Relaxed surfaces of SnGe7 (P-43m)

Miller indices refer to the conventional cell with roughly a = 5.9 Å. A slab's termination, or an adsorbate's site, needn't be the most stable one. Unless it was free, the lattice is the bulk crystal's, which may come from another functional.

A (311) slab with N added as an adsorbate (35 Ge, 1 N and 5 Sn atoms), relaxed in RPBE with the first 26 atoms held:
41
Lattice="8.3969 0 0 4.1984 13.9246 0 0 0 23.1731" pbc="T T F"
Ge 6.396 8.104 6.02
Ge 9.861 10.711 5.987
Sn 4.191 2.398 6.156
Ge 7.337 10.379 6.595
Ge 10.539 8.476 6.904
Ge 8.36 1.876 7.23
Ge 4.343 7.375 7.497
Ge 2.265 0.835 7.561
Ge 6.093 0.811 7.556
Ge 8.351 7.476 7.577
Sn 8.401 4.676 7.946
Ge 4.194 4.747 8.011
Ge 6.278 12.183 8.028
Ge 10.483 12.154 8.039
Ge 8.397 11.352 9.354
Ge 4.198 11.475 9.412
Ge 2.167 4.41 9.47
Ge 6.23 4.41 9.47
Ge 2.099 1.899 9.874
Ge 6.298 1.899 9.874
Sn 4.198 8.861 9.874
Ge 8.397 8.861 9.874
Ge 8.397 1.225 11.145
Ge 4.198 1.348 11.203
Ge 6.366 8.208 11.261
Ge 10.428 8.208 11.261
Ge 11.837 12.755 11.455
Ge 2.077 5.699 11.578
Ge 6.352 5.701 11.566
Sn 9.004 12.59 11.837
Ge 5.154 3.054 12.841
Ge 8.395 5.236 12.982
Ge 4.174 5.367 12.961
Ge 5.788 11.175 12.985
N 3.966 11.649 13.001
Sn 7.804 2.543 13.654
Ge 5.919 8.71 13.835
Ge 10.545 8.675 13.758
Ge 8.232 7.62 13.946
Ge 10.687 11.277 13.888
Ge 4.078 7.196 14.83

A (311) slab with N added as an adsorbate (35 Ge, 1 N and 5 Sn atoms), relaxed in RPBE with the first 26 atoms held:
41
Lattice="8.3969 0 0 4.1984 13.9246 0 0 0 23.1731" pbc="T T F"
Ge 6.396 8.104 6.02
Ge 9.861 10.711 5.987
Sn 4.191 2.398 6.156
Ge 7.337 10.379 6.595
Ge 10.539 8.476 6.904
Ge 8.36 1.876 7.23
Ge 4.343 7.375 7.497
Ge 2.265 0.835 7.561
Ge 6.093 0.811 7.556
Ge 8.351 7.476 7.577
Sn 8.401 4.676 7.946
Ge 4.194 4.747 8.011
Ge 6.278 12.183 8.028
Ge 10.483 12.154 8.039
Ge 8.397 11.352 9.354
Ge 4.198 11.475 9.412
Ge 2.167 4.41 9.47
Ge 6.23 4.41 9.47
Ge 2.099 1.899 9.874
Ge 6.298 1.899 9.874
Sn 4.198 8.861 9.874
Ge 8.397 8.861 9.874
Ge 8.397 1.225 11.145
Ge 4.198 1.348 11.203
Ge 6.366 8.208 11.261
Ge 10.428 8.208 11.261
Ge 6.362 5.65 11.628
Ge 2.161 5.721 11.596
Ge 4.088 12.61 11.678
Sn 8.648 12.586 11.915
Ge 6.238 11.609 12.603
Ge 5.127 3.21 12.842
Ge 8.493 5.227 13.019
Ge 4.202 5.591 13.087
Ge 10.938 9.374 13.436
Ge 6.112 9.271 13.539
Sn 7.755 2.592 13.56
Ge 10.802 11.99 13.556
Ge 8.568 8.351 14.046
N 8.439 6.606 14.225
Ge 4.247 7.828 14.697

A (311) slab with N added as an adsorbate (35 Ge, 1 N and 5 Sn atoms), relaxed in RPBE with the first 26 atoms held:
41
Lattice="8.3969 0 0 4.1984 13.9246 0 0 0 23.1731" pbc="T T F"
Ge 6.396 8.104 6.02
Ge 9.861 10.711 5.987
Sn 4.191 2.398 6.156
Ge 7.337 10.379 6.595
Ge 10.539 8.476 6.904
Ge 8.36 1.876 7.23
Ge 4.343 7.375 7.497
Ge 2.265 0.835 7.561
Ge 6.093 0.811 7.556
Ge 8.351 7.476 7.577
Sn 8.401 4.676 7.946
Ge 4.194 4.747 8.011
Ge 6.278 12.183 8.028
Ge 10.483 12.154 8.039
Ge 8.397 11.352 9.354
Ge 4.198 11.475 9.412
Ge 2.167 4.41 9.47
Ge 6.23 4.41 9.47
Ge 2.099 1.899 9.874
Ge 6.298 1.899 9.874
Sn 4.198 8.861 9.874
Ge 8.397 8.861 9.874
Ge 8.397 1.225 11.145
Ge 4.198 1.348 11.203
Ge 6.366 8.208 11.261
Ge 10.428 8.208 11.261
Ge 6.325 5.716 11.546
Ge 2.049 5.706 11.587
Ge 4.091 12.645 11.657
Sn 8.645 12.552 11.977
N 10.743 12.206 12.42
Ge 5.138 3.093 12.819
Ge 8.351 5.286 12.992
Ge 4.159 5.41 12.954
Ge 5.744 8.95 13.639
Ge 11.386 10.939 13.631
Sn 7.785 2.57 13.661
Ge 10.437 8.588 13.772
Ge 5.471 11.58 13.77
Ge 8.036 7.715 13.908
Ge 4.101 7.29 14.809

A (311) slab (35 Ge and 5 Sn atoms), relaxed in RPBE with the first 26 atoms held:
40
Lattice="8.3969 0 0 4.1984 13.9246 0 0 0 23.1731" pbc="T T F"
Ge 6.396 8.104 6.02
Ge 9.861 10.711 5.987
Sn 4.191 2.398 6.156
Ge 7.337 10.379 6.595
Ge 10.539 8.476 6.904
Ge 8.36 1.876 7.23
Ge 4.343 7.375 7.497
Ge 2.265 0.835 7.561
Ge 6.093 0.811 7.556
Ge 8.351 7.476 7.577
Sn 8.401 4.676 7.946
Ge 4.194 4.747 8.011
Ge 6.278 12.183 8.028
Ge 10.483 12.154 8.039
Ge 8.397 11.352 9.354
Ge 4.198 11.475 9.412
Ge 2.167 4.41 9.47
Ge 6.23 4.41 9.47
Ge 2.099 1.899 9.874
Ge 6.298 1.899 9.874
Sn 4.198 8.861 9.874
Ge 8.397 8.861 9.874
Ge 8.397 1.225 11.145
Ge 4.198 1.348 11.203
Ge 6.366 8.208 11.261
Ge 10.428 8.208 11.261
Ge 2.183 5.722 11.589
Ge 6.467 5.68 11.602
Ge 4.136 12.56 11.721
Sn 8.692 12.571 11.925
Ge 6.324 11.517 12.619
Ge 5.159 3.193 12.837
Ge 4.281 5.572 13.02
Ge 8.542 5.44 13.053
Sn 7.814 2.7 13.604
Ge 6.35 9.141 13.588
Ge 10.949 9.242 13.556
Ge 10.814 11.9 13.579
Ge 8.711 8.019 13.768
Ge 4.397 7.74 14.693

A (111) slab with N added as an adsorbate (21 Ge, 1 N and 3 Sn atoms), relaxed in RPBE with the first 16 atoms held:
25
Lattice="8.3969 0 0 4.1984 7.2719 0 0 0 22.0208" pbc="T T F"
Ge 2.087 1.205 5.725
Ge 6.31 1.205 5.725
Ge 4.198 4.862 5.725
Sn 8.397 4.848 6.43
Ge 0 0 6.582
Ge 4.198 0.226 6.717
Ge 2.295 3.523 6.717
Ge 6.102 3.523 6.717
Sn 0 0 9.318
Ge 4.198 0 9.318
Ge 2.099 3.636 9.318
Ge 6.298 3.636 9.318
Ge 4.198 2.424 10.092
Ge 8.397 2.502 10.203
Ge 6.366 6.021 10.203
Ge 10.428 6.021 10.203
Sn 4.733 1.317 12.746
Ge 4.16 3.959 12.68
Ge 6.173 5.491 12.692
Ge 10.513 5.516 12.702
Ge 8.266 2.671 12.768
Ge 2.032 1.431 12.904
N 5.356 7.103 13.34
Ge 7.749 0.228 13.772
Ge 8.317 4.866 14.009

A (111) slab with N added as an adsorbate (21 Ge, 1 N and 3 Sn atoms), relaxed in RPBE with the first 16 atoms held:
25
Lattice="8.3969 0 0 4.1984 7.2719 0 0 0 22.0208" pbc="T T F"
Ge 2.087 1.205 5.725
Ge 6.31 1.205 5.725
Ge 4.198 4.862 5.725
Sn 8.397 4.848 6.43
Ge 0 0 6.582
Ge 4.198 0.226 6.717
Ge 2.295 3.523 6.717
Ge 6.102 3.523 6.717
Sn 0 0 9.318
Ge 4.198 0 9.318
Ge 2.099 3.636 9.318
Ge 6.298 3.636 9.318
Ge 4.198 2.424 10.092
Ge 8.397 2.502 10.203
Ge 6.366 6.021 10.203
Ge 10.428 6.021 10.203
Ge 4.248 3.851 12.512
Ge 6.462 5.091 12.575
Ge 10.747 5.633 12.668
Ge 8.581 2.198 12.806
Sn 3.94 1.194 12.899
N 1.831 1.263 13.182
Ge 5.235 6.943 13.742
Ge 8.638 4.54 13.76
Ge 7.073 0.421 14.177

A (111) slab (21 Ge and 3 Sn atoms), relaxed in RPBE with the first 16 atoms held:
24
Lattice="8.3969 0 0 4.1984 7.2719 0 0 0 22.0208" pbc="T T F"
Ge 2.087 1.205 5.725
Ge 6.31 1.205 5.725
Ge 4.198 4.862 5.725
Sn 8.397 4.848 6.43
Ge 0 0 6.582
Ge 4.198 0.226 6.717
Ge 2.295 3.523 6.717
Ge 6.102 3.523 6.717
Sn 0 0 9.318
Ge 4.198 0 9.318
Ge 2.099 3.636 9.318
Ge 6.298 3.636 9.318
Ge 4.198 2.424 10.092
Ge 8.397 2.502 10.203
Ge 6.366 6.021 10.203
Ge 10.428 6.021 10.203
Sn 4.195 2.098 12.844
Ge 8.399 2.15 12.791
Ge 6.315 6.086 12.778
Ge 10.482 6.082 12.776
Ge 8.398 4.653 13.114
Ge 4.201 4.756 13.071
Ge 1.975 1.074 14.009
Ge 6.42 1.074 13.992

A (311) slab (42 Ge and 6 Sn atoms), relaxed in r2SCAN+rVV10 with the first 20 atoms held:
48
Lattice="8.1635 0 0 4.0817 13.5376 0 0 0 24.6635" pbc="T T F"
Ge 4.082 1.314 10.621
Ge 6.192 7.979 10.562
Ge 10.135 7.979 10.562
Ge 8.163 1.189 10.68
Ge 2.041 1.846 11.911
Ge 6.123 1.846 11.911
Sn 4.082 8.615 11.911
Ge 8.163 8.615 11.911
Ge 2.11 4.286 12.302
Ge 6.053 4.286 12.302
Ge 8.163 11.034 12.421
Ge 4.082 11.16 12.361
Ge 4.082 4.923 13.652
Sn 8.163 4.923 13.652
Ge 6.123 11.692 13.652
Ge 10.204 11.692 13.652
Ge 1.971 0.594 14.043
Ge 6.192 0.594 14.043
Ge 8.163 7.468 14.102
Ge 4.082 7.342 14.161
Ge 4.258 7.545 7.19
Ge 8.479 7.766 8.084
Sn 7.584 2.564 8.253
Ge 6.191 8.871 8.289
Ge 10.633 9.004 8.33
Ge 10.483 11.61 8.304
Ge 8.264 5.236 8.833
Ge 4.142 5.391 8.776
Ge 4.974 3.06 8.952
Ge 6.136 11.183 9.245
Sn 8.448 12.205 9.995
Ge 4.008 12.2 10.096
Ge 2.122 5.548 10.211
Ge 6.222 5.534 10.208
Ge 6.112 8.102 15.423
Ge 10.189 8.191 15.438
Sn 4.09 0.846 15.534
Ge 8.162 0.958 15.466
Ge 4.065 3.532 15.906
Ge 5.999 10.621 15.886
Ge 10.415 10.679 15.913
Ge 8.306 3.495 15.956
Ge 8.19 11.676 16.265
Ge 6.168 4.563 16.546
Ge 3.01 6.425 16.829
Sn 4.146 12.192 17.252
Ge 2.145 4.201 17.36
Ge 5.484 6.724 17.436

A (320) slab (98 Ge and 14 Sn atoms), relaxed in r2SCAN+rVV10:
112
Lattice="11.5449 0 0 0 20.8128 0 0 0 25.4869" pbc="T T F"
Sn 10.855 19.937 7.141
Ge 2.33 9.778 7.224
Ge 1.436 16.362 7.746
Ge 5.095 1.191 7.822
Ge 7.822 11.897 7.837
Ge 7.384 16.568 7.777
Ge 4.051 5.472 7.955
Ge 10.106 5.988 7.988
Ge 10.484 1.579 8.143
Ge 1.701 11.967 8.127
Ge 2.627 14.219 8.367
Ge 8.294 14.299 8.448
Ge 11.378 3.865 8.546
Sn 0.118 8.338 8.457
Ge 5.528 3.5 8.618
Ge 8.681 18.735 8.588
Sn 5.348 7.573 8.931
Ge 9.75 10.286 9.062
Ge 2.489 18.16 9.117
Ge 4.101 9.965 9.16
Ge 1.243 20.371 9.204
Ge 6.944 20.608 9.158
Ge 3.109 1.289 9.45
Ge 5.849 11.795 9.482
Ge 8.624 1.505 9.74
Ge 1.904 3.505 9.733
Ge 7.579 3.715 9.848
Ge 11.416 11.955 9.759
Ge 4.492 13.859 9.88
Ge 10.192 14.063 9.938
Sn 5.961 16.066 10.034
Ge 8.897 5.772 10.217
Sn 0.145 16.235 10.178
Ge 2.968 5.744 10.307
Ge 7.273 7.594 10.745
Ge 1.392 7.678 10.722
Ge 9.974 18.209 10.661
Ge 4.325 18.044 10.771
Ge 8.661 9.604 11.157
Ge 5.779 20.005 11.246
Ge 2.906 9.553 11.284
Ge 0 19.979 11.301
Ge 7.251 11.583 11.534
Ge 4.233 1.051 11.625
Ge 1.517 11.595 11.597
Ge 10.098 1.105 11.659
Sn 0.09 3.213 11.761
Sn 5.741 3.209 11.777
Ge 2.917 13.628 11.847
Ge 8.64 13.646 11.856
Ge 10.157 5.313 12.285
Ge 1.531 15.656 12.334
Ge 7.274 15.658 12.287
Ge 4.28 5.305 12.354
Ge 0.063 7.238 12.742
Ge 5.836 7.171 12.745
Ge 8.731 17.618 12.687
Ge 2.959 17.603 12.8
Ge 10.053 9.104 13.133
Ge 4.384 9.096 13.202
Ge 1.502 19.564 13.2
Ge 7.304 19.566 13.153
Ge 2.867 0.763 13.631
Ge 8.689 0.781 13.64
Sn 5.862 11.195 13.726
Sn 11.514 11.2 13.71
Ge 4.325 13.304 13.828
Ge 7.29 2.814 13.89
Ge 10.005 13.358 13.862
Ge 1.478 2.826 13.952
Ge 8.678 4.856 14.203
Ge 0.006 15.216 14.241
Ge 5.772 15.242 14.186
Ge 2.888 4.805 14.33
Ge 1.501 6.815 14.742
Ge 10.098 17.178 14.716
Ge 7.165 6.731 14.765
Ge 4.202 17.012 14.826
Ge 8.74 8.665 15.18
Ge 3.125 8.636 15.269
Sn 5.917 18.987 15.309
Ge 4.42 0.346 15.549
Sn 0.189 19.156 15.453
Ge 10.264 0.55 15.607
Ge 1.806 10.694 15.638
Ge 5.644 2.454 15.728
Ge 2.852 12.904 15.747
Ge 7.676 10.904 15.754
Ge 0.076 2.614 16.005
Ge 8.881 13.12 16.037
Ge 9.873 4.443 16.327
Ge 1.172 14.613 16.329
Ge 7.016 14.851 16.283
Ge 3.978 4.123 16.425
Ge 8.261 17.061 16.369
Sn 11.12 6.836 16.556
Ge 5.606 10.544 16.94
Ge 11.301 10.909 16.869
Ge 2.909 16.487 16.899
Ge 2.521 0.11 17.039
Sn 5.89 6.071 17.03
Ge 8.399 0.19 17.12
Ge 4.711 12.83 17.344
Ge 7.474 2.441 17.359
Ge 4.333 8.42 17.499
Ge 9.824 8.937 17.532
Ge 2.049 2.512 17.65
Ge 10.867 13.218 17.665
Ge 1.612 18.654 17.71
Ge 7.208 18.86 17.741
Ge 8.102 4.631 18.263
Sn 5.082 15.285 18.346

A (111) slab (28 Ge and 4 Sn atoms), relaxed in r2SCAN+rVV10 with the first 16 atoms held:
32
Lattice="8.1635 0 0 4.0817 7.0698 0 0 0 25.1397" pbc="T T F"
Ge 8.163 2.437 10.473
Ge 6.192 5.851 10.473
Ge 10.135 5.851 10.473
Ge 4.082 2.357 10.586
Sn 0 0 11.334
Ge 4.082 0 11.334
Ge 2.041 3.535 11.334
Ge 6.123 3.535 11.334
Ge 4.082 0.08 13.805
Ge 2.11 3.495 13.805
Ge 6.053 3.495 13.805
Ge 0 0 13.919
Ge 2.041 1.178 14.667
Ge 6.123 1.178 14.667
Ge 4.082 4.713 14.667
Sn 8.163 4.713 14.667
Ge 8.163 4.713 6.691
Ge 1.896 1.095 7.409
Ge 6.268 1.095 7.409
Ge 4.082 4.881 7.409
Sn 4.082 2.357 7.881
Ge 8.163 2.514 7.966
Ge 6.259 5.813 7.966
Ge 10.068 5.813 7.966
Ge 1.854 1.071 17.178
Ge 6.309 1.071 17.178
Ge 4.082 4.929 17.178
Ge 8.163 4.713 17.318
Sn 4.082 2.357 17.474
Ge 8.163 2.372 18.152
Ge 6.136 5.884 18.152
Ge 10.191 5.884 18.152

A (210) slab (28 Ge and 4 Sn atoms), relaxed in r2SCAN+rVV10 with the first 14 atoms held:
32
Lattice="5.7724 0 0 0 12.9075 0 0 0 24.5182" pbc="T T F"
Sn 0 2.582 10.301
Ge 2.886 9.035 10.301
Ge 1.492 10.993 10.881
Ge 4.28 4.584 10.968
Ge 2.886 0 11.592
Ge 0 6.454 11.592
Ge 4.28 8.324 12.215
Ge 1.492 1.914 12.303
Ge 2.886 3.872 12.883
Sn 0 10.326 12.883
Ge 1.492 5.83 13.462
Ge 4.28 12.328 13.55
Ge 0 1.291 14.173
Ge 2.886 7.745 14.173
Ge 1.882 11.75 7.182
Ge 1.451 3.303 8.006
Ge 2.448 1.026 8.24
Ge 3.868 10.05 8.201
Sn 4.712 7.45 8.261
Ge 0.048 11.488 8.933
Ge 2.906 5.295 9.017
Ge 4.377 0.502 9.632
Ge 1.325 7.145 9.639
Ge 4.105 3.088 14.88
Ge 1.699 9.749 14.921
Sn 0.039 5.047 15.581
Ge 3.009 11.783 15.568
Ge 1.842 2.691 16.087
Ge 1.042 0.303 16.243
Ge 5.423 9.471 16.158
Ge 4.179 7.297 16.371
Ge 4.876 11.619 17.296

A (311) slab (42 Ge and 6 Sn atoms), relaxed in r2SCAN+rVV10 with the first 20 atoms held:
48
Lattice="8.1635 0 0 4.0817 13.5376 0 0 0 24.7227" pbc="T T F"
Ge 2.11 4.286 10.621
Ge 6.053 4.286 10.621
Ge 8.163 11.034 10.739
Ge 4.082 11.16 10.68
Ge 4.082 4.923 11.971
Sn 8.163 4.923 11.971
Ge 6.123 11.692 11.971
Ge 10.204 11.692 11.971
Ge 1.971 0.594 12.361
Ge 6.192 0.594 12.361
Ge 8.163 7.468 12.421
Ge 4.082 7.342 12.48
Sn 4.082 1.231 13.711
Ge 8.163 1.231 13.711
Ge 6.123 7.999 13.711
Ge 10.204 7.999 13.711
Ge 6.192 10.44 14.102
Ge 10.135 10.44 14.102
Ge 8.163 3.65 14.22
Ge 4.082 3.776 14.161
Ge 8.296 3.842 7.214
Ge 5.921 10.923 7.345
Ge 4.334 4.163 8.072
Ge 2.034 5.184 8.342
Ge 6.501 5.349 8.348
Ge 6.326 8.081 8.465
Sn 7.73 12.502 8.478
Ge 4.622 12.579 8.664
Ge 8.281 1.619 8.826
Ge 4.179 1.646 8.948
Ge 10.163 7.526 9.222
Sn 4.266 8.536 10.088
Ge 8.091 8.551 10.172
Ge 2.106 1.84 10.275
Ge 6.257 1.832 10.264
Ge 6.136 4.379 15.439
Ge 8.166 10.774 15.481
Ge 1.99 4.235 15.569
Sn 4.087 10.662 15.714
Ge 10.025 6.78 15.921
Ge 6.265 6.856 15.926
Ge 8.287 0.501 16.092
Ge 4.044 7.897 16.124
Ge 7.728 13.236 16.1
Ge 5.856 0.661 16.434
Ge 6.781 2.767 17.232
Sn 8.165 8.411 17.186
Ge 1.165 2.47 17.444

A (320) slab (49 Ge and 7 Sn atoms), relaxed in r2SCAN+rVV10 with the first 20 atoms held:
56
Lattice="5.7724 0 0 0 20.8128 0 0 0 25.073" pbc="T T F"
Ge 2.886 4.803 10.729
Ge 0 15.209 10.729
Ge 1.492 6.818 11.061
Ge 4.28 17.142 11.115
Ge 2.886 8.805 11.529
Sn 0 19.212 11.529
Ge 4.28 0.468 11.943
Ge 1.492 10.793 11.997
Ge 0 2.401 12.33
Ge 2.886 12.808 12.33
Ge 4.28 4.335 12.716
Ge 1.492 14.823 12.662
Sn 0 6.404 13.13
Ge 2.886 16.81 13.13
Ge 4.28 8.473 13.544
Ge 1.492 18.798 13.598
Ge 2.886 0 13.931
Ge 0 10.406 13.931
Ge 1.492 2.015 14.263
Ge 4.28 12.34 14.317
Ge 2.011 6.98 7.344
Ge 4.978 17.277 7.34
Ge 1.384 11.484 7.423
Ge 4.024 0.756 7.562
Ge 2.548 9.286 8.058
Ge 5.507 19.558 8.146
Sn 5.214 3.005 8.445
Ge 4.013 5.47 8.607
Ge 2.346 13.512 8.571
Ge 1.168 15.825 8.631
Ge 0.095 7.111 9.079
Ge 3.052 17.459 9.051
Ge 4.454 9.113 9.546
Ge 1.754 19.568 9.465
Sn 0.083 11.332 9.812
Ge 2.952 0.9 9.891
Ge 1.392 2.845 10.29
Ge 4.189 13.346 10.272
Ge 3.067 3.884 14.812
Sn 0.197 14.348 14.914
Ge 4.286 16.369 15.11
Ge 1.672 5.91 15.191
Ge 2.807 8.079 15.505
Ge 5.508 18.467 15.461
Ge 1.295 10.019 15.964
Ge 4.15 20.476 15.982
Ge 3.071 11.82 16.42
Sn 0.305 1.462 16.569
Ge 5.499 5.689 16.608
Ge 2.458 15.936 16.687
Ge 1.644 18.285 16.941
Ge 4.733 8.017 17.046
Ge 4.234 3.569 17.101
Ge 1.491 13.699 17.295
Ge 2.346 20.499 17.831
Sn 5.122 10.524 17.98

A (211) slab (70 Ge and 10 Sn atoms), relaxed in r2SCAN+rVV10 with the first 24 atoms held:
80
Lattice="9.9981 0 0 0 16.3269 0 0 0 26.0629" pbc="T T F"
Sn 6.665 0 11.853
Ge 9.25 0 11.853
Ge 6.665 4.082 11.853
Ge 9.137 4.082 11.933
Sn 6.665 8.163 11.853
Ge 9.25 8.163 11.853
Ge 6.665 12.245 11.853
Ge 9.137 12.245 11.933
Ge 0 2.041 13.031
Ge 2.471 1.971 12.991
Ge 0 6.123 13.031
Ge 2.471 6.192 12.991
Ge 2.471 10.135 12.991
Ge 0 10.204 13.031
Ge 0 14.286 13.031
Ge 2.471 14.355 12.991
Ge 3.333 0 14.21
Sn 3.333 4.082 14.21
Ge 5.917 4.082 14.21
Ge 3.333 8.163 14.21
Sn 3.333 12.245 14.21
Ge 5.917 12.245 14.21
Ge 5.804 0 14.29
Ge 5.804 8.163 14.29
Sn 3.252 9.298 7.002
Ge 4.805 4.019 7.403
Ge 4.713 12.056 7.427
Ge 8.909 1.88 7.772
Ge 5.439 8.124 7.782
Ge 8.959 10.068 7.8
Ge 4.98 0.057 8.233
Ge 6.355 2.149 8.331
Ge 6.368 5.901 8.315
Ge 6.158 14.143 8.259
Ge 6.432 10.307 8.403
Ge 8.803 6.142 8.829
Ge 8.65 14.319 8.762
Sn 0.024 3.847 9.307
Ge 2.786 4.085 9.294
Sn 9.973 12.062 9.31
Ge 2.741 12.246 9.314
Ge 9.842 0.124 9.373
Ge 9.856 8.322 9.421
Ge 2.638 0.014 9.469
Ge 2.478 8.249 9.467
Ge 3.239 6.139 10.641
Ge 3.271 2.095 10.703
Ge 5.72 2.113 10.719
Ge 5.713 6.052 10.713
Ge 3.259 10.273 10.712
Ge 5.717 10.278 10.735
Ge 3.261 14.248 10.683
Ge 5.727 14.195 10.715
Ge 6.787 2.102 15.339
Ge 6.787 6.063 15.346
Ge 6.708 10.216 15.311
Ge 9.186 10.226 15.33
Ge 6.705 14.276 15.319
Ge 9.188 14.268 15.33
Ge 9.266 2.036 15.381
Ge 9.267 6.138 15.379
Ge 0.435 4.089 16.1
Ge 2.559 0.07 16.674
Ge 2.563 8.1 16.672
Ge 9.718 12.247 16.653
Ge 2.383 12.249 16.795
Ge 2.769 4.094 16.858
Sn 9.779 8.222 16.926
Sn 9.773 16.275 16.924
Ge 3.72 10.208 17.297
Ge 3.717 14.29 17.294
Ge 5.83 1.371 17.44
Ge 5.824 6.794 17.437
Ge 6.17 10.223 17.733
Ge 6.166 14.287 17.738
Ge 3.485 1.938 18.084
Ge 3.477 6.241 18.108
Ge 7.42 0.002 18.706
Ge 7.412 8.175 18.694
Sn 7.74 12.253 18.784

A (100) slab (21 Ge and 3 Sn atoms), relaxed in r2SCAN+rVV10 with the first 12 atoms held:
24
Lattice="5.7724 0 0 0 5.7724 0 0 0 30.1051" pbc="T T F"
Sn 0 0 11.42
Ge 2.886 2.886 11.42
Ge 1.492 1.492 12.912
Ge 4.28 4.28 12.912
Ge 2.886 0 14.306
Ge 0 2.886 14.306
Ge 4.28 1.492 15.7
Ge 1.492 4.28 15.7
Sn 0 0 17.193
Ge 2.886 2.886 17.193
Ge 1.492 1.492 18.685
Ge 4.28 4.28 18.685
Ge 3.923 3.923 6.888
Ge 2.12 2.12 7.66
Ge 5.709 2.97 8.462
Ge 2.97 5.709 8.462
Ge 4.327 1.503 9.909
Ge 1.503 4.327 9.909
Ge 2.887 0.057 20.092
Ge 0.057 2.887 20.092
Ge 4.403 1.387 21.536
Ge 1.387 4.403 21.536
Ge 3.524 3.524 22.329
Sn 5.364 5.364 23.359

A (221) slab (42 Ge and 6 Sn atoms), relaxed in r2SCAN+rVV10 with the first 19 atoms held:
48
Lattice="8.1635 0 0 4.0817 12.2452 0 0 0 25.3929" pbc="T T F"
Ge 4.082 2.721 10.556
Sn 8.163 2.721 10.556
Ge 8.163 10.274 10.988
Ge 4.082 10.227 11.119
Ge 6.123 11.565 11.518
Ge 10.204 11.565 11.518
Ge 6.053 6.757 11.983
Ge 10.274 6.757 11.983
Ge 4.082 8.163 12.48
Sn 8.163 8.163 12.48
Ge 4.082 3.471 12.912
Ge 8.163 3.425 13.043
Ge 2.041 4.762 13.443
Ge 6.123 4.762 13.443
Ge 6.053 12.199 13.907
Ge 10.274 12.199 13.907
Sn 4.082 1.361 14.405
Ge 8.163 1.361 14.405
Ge 4.082 8.913 14.837
Ge 4.082 11.734 6.76
Ge 8.163 11.327 6.895
Ge 2.07 0.071 8.016
Ge 6.093 0.071 8.016
Sn 4.082 9.644 8.477
Ge 6.173 8.058 8.629
Ge 10.153 8.058 8.629
Ge 8.163 9.475 8.631
Ge 4.082 4.548 8.819
Ge 8.163 4.728 8.813
Ge 2.081 5.833 9.652
Ge 6.083 5.833 9.652
Ge 2.13 1.314 10.107
Ge 6.034 1.314 10.107
Ge 8.163 8.768 15.007
Ge 6.146 10.193 15.353
Ge 10.181 10.193 15.353
Ge 6.392 5.457 15.893
Ge 9.935 5.457 15.893
Sn 4.082 6.627 16.045
Ge 8.163 2.086 16.808
Ge 8.163 6.982 16.786
Ge 4.082 2.168 16.972
Ge 1.993 3.425 17.235
Ge 6.17 3.425 17.235
Ge 8.163 12.035 17.56
Sn 4.082 11.874 17.676
Ge 6.292 10.463 17.869
Ge 10.035 10.463 17.869

A (211) slab (35 Ge and 5 Sn atoms), relaxed in r2SCAN+rVV10 with the first 16 atoms held:
40
Lattice="8.1635 0 0 0 9.9981 0 0 0 24.8846" pbc="T T F"
Ge 2.11 2.471 10.635
Ge 6.053 2.471 10.635
Ge 2.041 0 10.675
Ge 6.123 0 10.675
Sn 0 3.333 11.853
Ge 4.082 3.333 11.853
Ge 4.082 5.804 11.933
Ge 0 5.917 11.853
Ge 2.041 6.665 13.031
Ge 6.123 6.665 13.031
Ge 1.971 9.137 12.991
Ge 6.192 9.137 12.991
Ge 0 0 14.21
Sn 4.082 0 14.21
Ge 4.082 2.585 14.21
Ge 0 2.471 14.29
Sn 0.787 9.636 6.85
Ge 3.616 9.908 7.063
Ge 0.091 2.039 7.703
Ge 3.861 2.209 7.73
Ge 1.811 6.011 7.818
Ge 6.1 3.203 8.261
Ge 1.919 3.572 8.369
Ge 6.165 5.62 8.768
Sn 3.856 6.654 9.386
Ge 0.085 6.701 9.487
Ge 0.002 9.247 9.464
Ge 4.074 9.292 9.462
Ge 2.04 3.297 15.419
Ge 6.122 3.3 15.422
Ge 2.302 5.781 15.378
Ge 5.867 5.786 15.377
Sn 0.003 6.654 16.159
Ge 8.153 9.208 16.609
Ge 4.069 9.099 16.73
Ge 4.079 6.51 16.992
Ge 2.024 0.463 17.186
Ge 6.111 0.456 17.183
Ge 1.349 2.705 17.794
Ge 6.802 2.694 17.786
